Relaxed structures: Fm-3m ThO2(110) on I-42d CuInS2(101)

3 cells of ThO2(110) on 2 of CuInS2(101), with [001] along [010]; the film is strained by +4.5% and −1.7% in the plane and −1.7% along its normal. The learned potential PET-MAD placed the film on the substrate, for up to three pairs of terminations. DFT then relaxed up to 6 Å on each side of the interface, with the rest of the substrate held and the rest of the film rigid, and the same atoms of each slab alone.

The interface (20 Cu, 20 In, 60 O, 40 S and 30 Th atoms), relaxed in r2SCAN+rVV10:
170
Lattice="5.4971 0 0 0 12.3887 0 0 0 57.6" pbc="T T F"
S 1.465 2.058 7.174
S 4.213 8.253 7.174
Cu 5.491 0.662 7.811
Cu 2.743 6.857 7.811
Cu 0.31 3.42 8.462
Cu 3.058 9.614 8.462
S 1.242 5.568 8.641
S 3.99 11.762 8.641
In 2.645 1.441 9.222
In 5.393 7.635 9.222
S 4.224 3.237 10.006
S 1.476 9.432 10.006
In 2.75 5.154 10.59
In 0.001 11.348 10.59
S 1.394 0.859 11.329
S 4.143 7.053 11.329
Cu 0.013 2.629 11.812
Cu 2.761 8.823 11.812
S 1.215 4.486 12.424
S 3.963 10.68 12.424
Cu 2.748 0.145 13.04
Cu 0 6.339 13.04
S 4.123 1.927 13.512
S 1.374 8.122 13.512
In 2.748 3.852 14.271
In 0 10.046 14.271
S 4.282 5.705 14.887
S 1.534 11.899 14.887
In 0 1.364 15.503
In 2.748 7.559 15.503
S 1.374 3.289 16.262
S 4.123 9.483 16.262
Cu 0 5.071 16.734
Cu 2.748 11.266 16.734
S 3.963 0.73 17.35
S 1.215 6.925 17.35
Cu 2.748 2.584 17.966
Cu 0 8.778 17.966
S 4.123 4.367 18.439
S 1.374 10.561 18.439
In 0 0.097 19.198
In 2.748 6.291 19.198
S 1.534 1.95 19.813
S 4.282 8.144 19.813
In 0 3.803 20.429
In 2.748 9.998 20.429
S 1.374 5.728 21.188
S 4.123 11.922 21.188
Cu 2.748 1.316 21.661
Cu 0 7.51 21.661
S 3.963 3.17 22.276
S 1.215 9.364 22.276
Cu 2.748 5.023 22.892
Cu 0 11.217 22.892
S 1.374 0.611 23.365
S 4.123 6.806 23.365
In 0 2.536 24.124
In 2.748 8.73 24.124
S 1.534 4.389 24.74
S 4.282 10.584 24.74
In 2.748 0.048 25.355
In 0 6.243 25.355
S 4.079 1.993 26.089
S 1.394 8.154 26.149
Cu 2.781 3.849 26.615
Cu 5.435 9.884 26.656
S 1.181 11.793 27.127
S 4.008 5.686 27.262
Cu 5.405 1.175 27.841
Cu 2.717 7.506 27.945
S 1.116 3.148 28.097
S 4.2 9.192 28.479
In 2.729 11.11 28.946
In 3.214 2.612 29.159
In 0.164 5.234 29.158
S 4.245 0.532 29.716
S 1.617 7.036 29.939
S 3.96 4.324 30.653
In 0.069 8.872 30.683
S 1.159 11.048 30.794
O 4.691 8.559 32.481
O 1.686 1.083 33.15
O 4.258 1.058 33.242
O 1.673 5.051 33.161
Th 3.001 7.044 33.16
Th 2.928 11.579 33.162
Th 3.009 3.115 33.259
O 4.243 5.151 33.363
O 2.048 9.275 33.379
Th 0.36 9.216 34.923
O 4.408 11.191 34.868
Th 0.258 1.031 34.98
Th 0.284 5.131 35.007
O 1.63 7.138 35.032
O 4.385 7.306 35.006
O 1.643 11.428 35.009
O 1.633 3.065 35.082
O 4.396 3.067 35.082
O 1.67 9.27 36.895
O 4.386 0.945 36.95
O 1.677 1.008 36.996
Th 3.022 3.068 37.011
O 1.693 5.13 37.004
O 4.395 5.167 36.981
Th 3.052 7.206 36.98
O 4.416 9.282 36.976
Th 3.051 11.312 36.967
Th 0.292 1.005 38.908
O 1.648 3.069 38.908
O 4.433 3.07 38.91
Th 0.292 5.135 38.908
O 1.648 7.199 38.908
O 4.433 7.2 38.91
Th 0.292 9.264 38.908
O 1.648 11.328 38.908
O 4.433 11.329 38.91
Th 3.04 3.07 40.85
Th 3.04 7.2 40.85
Th 3.04 11.329 40.85
O 1.685 1.006 40.852
O 4.396 1.004 40.851
O 1.685 5.135 40.852
O 4.396 5.134 40.851
O 1.685 9.265 40.852
O 4.396 9.263 40.851
Th 0.292 1.005 42.793
O 1.648 3.069 42.793
O 4.433 3.07 42.795
Th 0.292 5.135 42.793
O 1.648 7.199 42.793
O 4.433 7.2 42.795
Th 0.292 9.264 42.793
O 1.648 11.328 42.793
O 4.433 11.329 42.795
O 1.685 1.006 44.737
O 4.396 1.004 44.736
Th 3.04 3.07 44.735
O 1.685 5.135 44.737
O 4.396 5.134 44.736
Th 3.04 7.2 44.735
O 1.685 9.265 44.737
O 4.396 9.263 44.736
Th 3.04 11.329 44.735
Th 0.295 1.008 46.642
Th 0.295 5.138 46.642
Th 0.295 9.268 46.642
O 1.649 3.07 46.667
O 4.438 3.07 46.661
O 1.649 7.199 46.667
O 4.438 7.199 46.661
O 1.649 11.329 46.667
O 4.438 11.329 46.661
O 1.664 1.004 48.624
O 4.423 1.006 48.626
O 1.664 5.134 48.624
O 4.423 5.135 48.626
O 1.664 9.263 48.624
O 4.423 9.265 48.626
Th 3.047 3.07 48.741
Th 3.047 7.2 48.741
Th 3.047 11.329 48.741
Th 0.299 1.002 50.383
Th 0.299 5.132 50.383
Th 0.299 9.262 50.383
O 1.575 3.07 50.473
O 4.515 3.072 50.47
O 1.575 7.2 50.473
O 4.515 7.202 50.47
O 1.575 11.33 50.473
O 4.515 11.332 50.47

The strained slab of Fm-3m ThO2(110) alone (60 O and 30 Th atoms), relaxed in r2SCAN+rVV10:
90
Lattice="5.4971 0 0 0 12.3887 0 0 0 30.72" pbc="T T F"
O 1.752 1.029 6.695
O 4.321 1.029 6.695
O 1.751 5.158 6.694
O 4.321 5.158 6.694
O 1.751 9.288 6.695
O 4.321 9.288 6.694
Th 3.036 3.092 6.78
Th 3.036 7.222 6.78
Th 3.036 11.351 6.78
Th 0.287 1.028 8.465
O 1.665 3.093 8.55
O 4.407 3.093 8.55
Th 0.287 5.158 8.465
O 1.665 7.222 8.55
O 4.407 7.223 8.55
Th 0.287 9.287 8.465
O 1.665 11.352 8.55
O 4.407 11.352 8.55
O 1.677 1.028 10.508
O 4.394 1.028 10.508
Th 3.035 3.093 10.54
O 1.677 5.158 10.508
O 4.394 5.158 10.508
Th 3.035 7.223 10.54
O 1.677 9.287 10.508
O 4.394 9.288 10.508
Th 3.035 11.352 10.54
Th 0.287 1.029 12.445
O 1.642 3.092 12.446
O 4.428 3.094 12.448
Th 0.287 5.158 12.445
O 1.642 7.222 12.446
O 4.428 7.223 12.448
Th 0.287 9.288 12.445
O 1.642 11.351 12.446
O 4.428 11.353 12.448
O 1.68 1.029 14.39
O 4.391 1.028 14.389
Th 3.035 3.093 14.388
O 1.68 5.158 14.39
O 4.391 5.157 14.389
Th 3.035 7.223 14.388
O 1.68 9.288 14.39
O 4.391 9.287 14.389
Th 3.035 11.352 14.388
Th 0.287 1.029 16.33
O 1.642 3.092 16.331
O 4.428 3.094 16.333
Th 0.287 5.158 16.33
O 1.642 7.222 16.331
O 4.428 7.223 16.333
Th 0.287 9.288 16.33
O 1.642 11.351 16.331
O 4.428 11.353 16.333
O 1.68 1.029 18.275
O 4.391 1.028 18.273
Th 3.035 3.093 18.273
O 1.68 5.158 18.275
O 4.391 5.157 18.273
Th 3.035 7.223 18.273
O 1.68 9.288 18.275
O 4.391 9.287 18.273
Th 3.035 11.352 18.273
Th 0.289 1.032 20.18
O 1.644 3.093 20.205
O 4.433 3.093 20.199
Th 0.289 5.161 20.18
O 1.644 7.222 20.205
O 4.433 7.222 20.199
Th 0.289 9.291 20.18
O 1.644 11.352 20.205
O 4.433 11.352 20.199
O 1.659 1.028 22.161
O 4.418 1.029 22.163
O 1.659 5.157 22.161
O 4.418 5.159 22.163
O 1.659 9.287 22.161
O 4.418 9.288 22.163
Th 3.042 3.094 22.279
Th 3.042 7.223 22.279
Th 3.042 11.353 22.279
Th 0.294 1.026 23.921
Th 0.294 5.155 23.921
Th 0.294 9.285 23.921
O 1.57 3.094 24.011
O 4.51 3.096 24.008
O 1.57 7.223 24.011
O 4.51 7.225 24.008
O 1.57 11.353 24.011
O 4.51 11.355 24.008

The interface (20 Cu, 20 In, 60 O, 40 S and 30 Th atoms), relaxed in r2SCAN+rVV10:
170
Lattice="5.4971 0 0 0 12.3887 0 0 0 57.6" pbc="T T F"
S 1.353 5.666 7.196
S 4.101 11.86 7.196
S 4.359 3.288 8.397
S 1.611 9.483 8.397
In 3.139 1.217 8.481
In 0.39 7.411 8.481
In 2.766 5.019 9.062
In 0.017 11.214 9.062
S 1.266 0.827 9.979
S 4.014 7.021 9.979
Cu 5.394 2.672 10.336
Cu 2.646 8.867 10.336
S 1.237 4.461 10.981
S 3.985 10.655 10.981
Cu 2.767 0.115 11.583
Cu 0.018 6.309 11.583
S 4.109 1.922 12.092
S 1.361 8.117 12.092
In 2.748 3.852 12.84
In 0 10.046 12.84
S 4.282 5.705 13.456
S 1.534 11.899 13.456
In 0 1.364 14.072
In 2.748 7.559 14.072
S 1.374 3.289 14.831
S 4.123 9.483 14.831
Cu 0 5.071 15.303
Cu 2.748 11.266 15.303
S 3.963 0.73 15.919
S 1.215 6.925 15.919
Cu 2.748 2.584 16.535
Cu 0 8.778 16.535
S 4.123 4.367 17.008
S 1.374 10.561 17.008
In 0 0.097 17.767
In 2.748 6.291 17.767
S 1.534 1.95 18.383
S 4.282 8.144 18.383
In 0 3.803 18.998
In 2.748 9.998 18.998
S 1.374 5.728 19.757
S 4.123 11.922 19.757
Cu 2.748 1.316 20.23
Cu 0 7.51 20.23
S 3.963 3.17 20.846
S 1.215 9.364 20.846
Cu 2.748 5.023 21.461
Cu 0 11.217 21.461
S 1.374 0.611 21.934
S 4.123 6.806 21.934
In 0 2.536 22.693
In 2.748 8.73 22.693
S 1.534 4.389 23.309
S 4.282 10.584 23.309
In 2.748 0.048 23.925
In 0 6.243 23.925
S 4.123 1.972 24.683
S 1.374 8.167 24.683
Cu 2.748 3.755 25.156
Cu 0 9.95 25.156
S 3.963 5.609 25.772
S 1.215 11.803 25.772
Cu 5.472 1.249 26.409
Cu 2.779 7.478 26.352
S 1.374 3.035 26.843
S 4.1 9.28 26.822
In 5.464 4.919 27.619
In 2.731 11.168 27.667
S 1.487 6.803 28.115
S 4.248 0.668 28.282
In 5.468 8.645 28.799
In 2.707 2.566 28.882
Cu 3.106 6.252 29.515
S 4.225 4.359 29.698
S 1.251 10.643 29.663
Cu 0.323 0.323 29.825
S 3.937 8.04 30.545
S 1.513 1.863 30.896
Cu 2.021 9.305 31.175
Cu 0.802 3.732 31.609
O 0.441 5.071 32.78
O 2.385 8.808 32.96
O 5.309 0.154 33.12
Th 3.95 2.023 33.104
Th 4.142 6.404 33.115
O 2.737 0.113 33.181
Th 4.032 10.544 33.214
O 3.202 4.254 33.307
O 5.05 8.465 33.457
O 5.404 2.366 34.831
Th 1.392 4.386 34.891
O 2.695 6.492 34.909
Th 1.275 0.202 34.954
O 2.648 2.198 34.974
Th 1.278 8.493 34.969
O 5.444 10.586 35.044
O 5.451 6.33 35.051
O 2.692 10.527 35.053
O 5.403 0.282 36.925
Th 4.074 2.305 36.927
O 5.454 4.31 36.929
O 2.715 4.371 36.868
Th 4.07 6.421 36.94
O 5.412 8.478 36.943
O 2.69 0.218 36.95
O 2.699 8.47 36.955
Th 4.047 10.551 36.974
Th 1.314 0.226 38.871
O 2.67 2.289 38.871
O 5.455 2.291 38.873
Th 1.314 4.355 38.871
O 2.67 6.419 38.871
O 5.455 6.42 38.873
Th 1.314 8.485 38.871
O 2.67 10.549 38.871
O 5.455 10.55 38.873
O 2.707 0.226 40.815
O 5.418 0.225 40.814
Th 4.062 2.291 40.813
O 2.707 4.356 40.815
O 5.418 4.354 40.814
Th 4.062 6.42 40.813
O 2.707 8.485 40.815
O 5.418 8.484 40.814
Th 4.062 10.55 40.813
Th 1.314 0.226 42.756
O 2.67 2.289 42.756
O 5.455 2.291 42.758
Th 1.314 4.355 42.756
O 2.67 6.419 42.756
O 5.455 6.42 42.758
Th 1.314 8.485 42.756
O 2.67 10.549 42.756
O 5.455 10.55 42.758
O 2.707 0.226 44.7
O 5.418 0.225 44.699
Th 4.062 2.291 44.698
O 2.707 4.356 44.7
O 5.418 4.354 44.699
Th 4.062 6.42 44.698
O 2.707 8.485 44.7
O 5.418 8.484 44.699
Th 4.062 10.55 44.698
Th 1.317 0.229 46.605
O 2.671 2.29 46.63
O 5.46 2.29 46.625
Th 1.317 4.359 46.605
O 2.671 6.42 46.63
O 5.46 6.42 46.625
Th 1.317 8.488 46.605
O 2.671 10.549 46.63
O 5.46 10.549 46.625
O 2.686 0.225 48.587
O 5.445 0.226 48.589
O 2.686 4.354 48.587
O 5.445 4.356 48.589
O 2.686 8.484 48.587
O 5.445 8.485 48.589
Th 4.069 2.291 48.705
Th 4.069 6.42 48.705
Th 4.069 10.55 48.705
Th 1.321 0.223 50.346
Th 1.321 4.353 50.346
Th 1.321 8.482 50.346
O 0.04 2.293 50.433
O 2.598 2.291 50.437
O 0.04 6.422 50.433
O 2.598 6.421 50.437
O 0.04 10.552 50.433
O 2.598 10.55 50.437
